Relaxed point defects in SnTi4Mn2Co (R-3m)

Each is one defect in a periodic cell, named by the atoms that it adds and removes. Nearby atoms may have rearranged, and its site needn't be the most stable one. Unless it was free, the lattice is the bulk crystal's, which may come from another functional.

One Ti vacancy (Co7Mn14Sn7Ti27, net moment 23.3 μB), relaxed in r2SCAN:
55
Lattice="-2.2138 -6.3907 7.2873 -6.6414 -1.2781 -7.2873 4.4276 -5.1126 -7.2873" pbc="T T T"
Ti -2.214 -6.391 -11.782
Ti -2.258 -8.93 -10.208
Ti 0.007 -5.159 -10.208
Ti -4.391 -5.083 -10.208
Mn -2.214 -6.391 -8.994
Ti -4.504 -7.718 -8.579
Ti 0.081 -7.71 -8.579
Ti -2.218 -3.744 -8.579
Sn -2.216 -8.828 -7.365
Sn -4.323 -5.171 -7.365
Sn -0.102 -5.174 -7.365
Ti -4.444 -10.14 -6.239
Ti 2.148 -6.448 -6.239
Ti -4.345 -2.585 -6.239
Mn -3.863 -7.347 -5.675
Mn -0.561 -7.34 -5.675
Mn -2.218 -4.485 -5.675
Mn -2.225 -11.512 -5.647
Mn -6.644 -3.82 -5.647
Mn 2.227 -3.84 -5.647
Ti -2.217 -9.084 -4.455
Ti -4.545 -5.041 -4.455
Ti 0.121 -5.047 -4.455
Co -2.214 -6.391 -3.765
Co -4.433 -10.259 -3.749
Co 0.015 -10.293 -3.692
Co -6.707 -6.37 -3.692
Co 2.246 -6.378 -3.749
Co -4.454 -2.535 -3.749
Co 0.051 -2.51 -3.692
Ti -4.466 -7.65 -2.982
Ti 0.003 -7.712 -2.982
Ti -2.179 -3.81 -2.982
Mn 2.161 -8.985 -1.82
Mn -6.648 -8.883 -1.82
Mn -2.194 -8.941 -1.786
Mn -4.432 -5.133 -1.786
Mn -0.015 -5.098 -1.786
Mn -2.155 -1.305 -1.82
Ti -2.214 -6.391 -1.391
Ti -0.028 -10.294 -1.213
Ti -6.687 -6.332 -1.213
Ti 0.074 -2.546 -1.213
Sn -0.111 -7.733 -0.106
Sn -4.428 -7.541 -0.106
Sn -2.103 -3.898 -0.106
Ti -2.343 -9.013 1.109
Ti 0.122 -5.192 1.109
Ti -4.42 -4.967 1.109
Mn -2.214 -6.391 1.618
Ti -4.428 -7.666 2.771
Ti -0.003 -7.67 2.771
Ti -2.211 -3.836 2.771
Ti -2.214 -6.391 4.369
Sn -2.214 -6.391 7.254

One Mn vacancy (Co7Mn13Sn7Ti28, net moment 15.6 μB), relaxed in r2SCAN:
55
Lattice="-2.2138 -6.3907 7.2873 -6.6414 -1.2781 -7.2873 4.4276 -5.1126 -7.2873" pbc="T T T"
Sn -2.214 -6.391 -14.568
Ti -2.214 -6.391 -11.634
Ti -2.219 -8.959 -10.205
Ti -4.436 -5.102 -10.205
Ti 0.013 -5.111 -10.205
Ti -4.281 -7.582 -8.572
Ti -0.148 -7.585 -8.572
Ti -2.212 -4.005 -8.572
Sn -2.212 -8.987 -7.315
Sn -4.463 -5.094 -7.315
Sn 0.033 -5.091 -7.315
Ti -4.434 -10.229 -6.164
Ti 2.221 -6.394 -6.164
Ti -4.428 -2.549 -6.164
Ti -2.214 -6.391 -6.146
Mn -2.235 -11.51 -5.596
Mn -4.43 -7.668 -5.634
Mn 0 -7.672 -5.634
Mn -6.637 -3.812 -5.596
Mn -2.211 -3.833 -5.634
Mn 2.231 -3.849 -5.596
Ti -2.2 -8.952 -4.465
Ti -4.438 -5.122 -4.465
Ti -0.003 -5.098 -4.465
Co -4.426 -10.164 -3.728
Co 0.009 -10.226 -3.687
Co -6.647 -6.398 -3.687
Co -2.214 -6.391 -3.678
Co 2.16 -6.42 -3.728
Co -4.375 -2.589 -3.728
Co -0.003 -2.548 -3.687
Ti -4.427 -7.679 -2.918
Ti 0.008 -7.663 -2.918
Ti -2.223 -3.83 -2.918
Mn -6.6 -8.978 -1.77
Mn -2.24 -8.964 -1.765
Mn 2.22 -8.896 -1.77
Mn -4.429 -5.082 -1.765
Mn 0.027 -5.127 -1.765
Mn -2.261 -1.298 -1.77
Ti 0.029 -10.2 -1.191
Ti -6.634 -6.429 -1.191
Ti -2.214 -6.391 -1.178
Ti -0.036 -2.543 -1.191
Sn -4.412 -7.765 -0.083
Sn 0.076 -7.607 -0.083
Sn -2.305 -3.8 -0.083
Ti -2.16 -8.922 1.111
Ti -4.433 -5.172 1.111
Ti -0.049 -5.078 1.111
Mn -2.214 -6.391 1.689
Ti -4.414 -7.667 2.796
Ti -0.008 -7.657 2.796
Ti -2.22 -3.847 2.796
Ti -2.214 -6.391 4.396

One Co vacancy (Co6Mn14Sn7Ti28, net moment 18 μB), relaxed in r2SCAN:
55
Lattice="-2.2138 -6.3907 7.2873 -6.6414 -1.2781 -7.2873 4.4276 -5.1126 -7.2873" pbc="T T T"
Ti -2.214 -6.391 -11.706
Ti -2.235 -8.937 -10.097
Ti -4.409 -5.099 -10.097
Ti 0.002 -5.136 -10.097
Mn -2.214 -6.391 -8.921
Ti -4.462 -7.71 -8.49
Ti 0.053 -7.678 -8.49
Ti -2.232 -3.784 -8.49
Sn -2.216 -8.795 -7.194
Sn -4.295 -5.187 -7.194
Sn -0.131 -5.191 -7.194
Ti -4.482 -10.206 -6.195
Ti 2.225 -6.447 -6.195
Ti -4.384 -2.519 -6.195
Mn -4.459 -7.688 -5.613
Mn 0.032 -7.686 -5.613
Mn -2.215 -3.798 -5.613
Mn -2.267 -11.487 -5.537
Mn 2.226 -3.888 -5.537
Mn -6.601 -3.797 -5.537
Ti -2.214 -6.391 -5.351
Ti -2.235 -9.006 -4.331
Ti -4.468 -5.065 -4.331
Ti 0.062 -5.101 -4.331
Co -4.461 -10.256 -3.68
Co 2.257 -6.404 -3.68
Co -4.437 -2.513 -3.68
Co 0.01 -10.269 -3.607
Co -6.684 -6.377 -3.607
Co 0.033 -2.526 -3.607
Ti -4.49 -7.68 -2.956
Ti 0.041 -7.717 -2.956
Ti -2.193 -3.775 -2.956
Ti -2.214 -6.391 -1.936
Mn -2.212 -8.984 -1.674
Mn 2.173 -8.985 -1.75
Mn -6.654 -8.893 -1.75
Mn -4.46 -5.095 -1.674
Mn 0.031 -5.093 -1.674
Mn -2.161 -1.294 -1.75
Ti -0.043 -10.263 -1.093
Ti -6.652 -6.334 -1.093
Ti 0.054 -2.575 -1.093
Sn -4.297 -7.591 -0.093
Sn -0.133 -7.595 -0.093
Sn -2.211 -3.987 -0.093
Sn 0 0 0
Ti -2.195 -8.997 1.202
Ti -4.481 -5.104 1.202
Ti 0.034 -5.071 1.202
Mn -2.214 -6.391 1.634
Ti -0.019 -7.682 2.81
Ti -4.43 -7.646 2.81
Ti -2.193 -3.844 2.81
Ti -2.214 -6.391 4.419

One Sn vacancy (Co7Mn14Sn6Ti28, net moment 21.1 μB), relaxed in r2SCAN:
55
Lattice="-2.2138 -6.3907 7.2873 -6.6414 -1.2781 -7.2873 4.4276 -5.1126 -7.2873" pbc="T T T"
Ti -2.214 -6.391 -11.765
Ti -2.233 -8.949 -10.145
Ti -4.42 -5.095 -10.145
Ti 0.011 -5.129 -10.145
Mn -2.214 -6.391 -9.033
Ti -0.035 -7.705 -8.49
Ti -4.442 -7.621 -8.49
Ti -2.165 -3.846 -8.49
Sn -2.261 -9.008 -7.281
Sn 0.077 -5.123 -7.281
Sn -4.457 -5.041 -7.281
Ti -4.432 -10.599 -6.277
Ti 2.539 -6.207 -6.277
Ti -4.749 -2.366 -6.277
Ti -2.214 -6.391 -6.149
Mn -4.41 -7.78 -5.608
Mn 0.088 -7.598 -5.608
Mn -2.319 -3.794 -5.608
Mn -2.149 -11.454 -5.495
Mn -6.631 -3.915 -5.495
Mn 2.138 -3.803 -5.495
Ti -2.205 -8.969 -4.421
Ti -4.451 -5.109 -4.421
Ti 0.015 -5.094 -4.421
Co -4.43 -10.231 -3.678
Co 2.22 -6.389 -3.678
Co -4.432 -2.552 -3.678
Co 0.004 -10.23 -3.609
Co -6.648 -6.392 -3.609
Co -2.214 -6.391 -3.644
Co 0.002 -2.55 -3.609
Ti -4.442 -7.688 -2.866
Ti 0.024 -7.672 -2.866
Ti -2.223 -3.812 -2.866
Mn -6.566 -8.978 -1.792
Mn 2.203 -8.866 -1.792
Mn -2.279 -1.328 -1.792
Mn -2.109 -8.988 -1.68
Mn -4.515 -5.183 -1.68
Mn -0.018 -5.001 -1.68
Ti -2.214 -6.391 -1.138
Ti 0.322 -10.415 -1.01
Ti -6.967 -6.574 -1.01
Ti 0.004 -2.183 -1.01
Sn -4.504 -7.658 -0.006
Sn 0.029 -7.741 -0.006
Sn -2.166 -3.773 -0.006
Ti -2.263 -8.935 1.203
Ti 0.014 -5.161 1.203
Ti -4.393 -5.076 1.203
Mn -2.214 -6.391 1.746
Ti -4.439 -7.653 2.858
Ti -0.008 -7.687 2.858
Ti -2.194 -3.833 2.858
Ti -2.214 -6.391 4.478
